Relaxed structures: Au5Zn8 with Pt on 5 of 10 Au sites and Pb on 2 of 16 Zn sites

The cell and atoms relaxed within their starting symmetry. The learned potential PET-MAD chose the sites of any additives.

The crystal (Au5Pb2Pt5Zn14), relaxed in r2SCAN:
26
Lattice="8.6017 -0.0082 -0.0726 -2.8808 7.5092 0.0661 -2.9188 -3.7144 6.4867" pbc="T T T"
Pt 3.818 4.932 0.025
Zn 5.245 2.691 0.437
Pb 0.91 5.101 0.46
Zn 8.115 -0.521 0.941
Pb 3.734 0.664 2.033
Zn -1.012 3.631 2.167
Zn 3.052 6.191 2.236
Zn 2.906 3.539 2.345
Zn 5.235 4.657 2.278
Pt 1.578 -1.27 2.372
Pt -1.899 1.202 2.383
Au 0.941 1.813 2.355
Au 0.9 4.979 3.655
Zn -0.443 -0.428 3.846
Au -3.447 2.702 4.14
Pt 6.442 -2.454 4.437
Zn 5.421 -0.029 4.425
Zn 2.141 0.099 4.48
Zn -0.615 2.202 4.469
Zn -1.822 4.846 4.627
Zn 2.256 2.78 4.838
Au 2.904 -3.489 6.172
Pt 3.857 0.952 6.214
Au -0.382 -1.288 6.349
Zn -3.662 -1.666 6.478
Zn -4.061 3.669 6.493
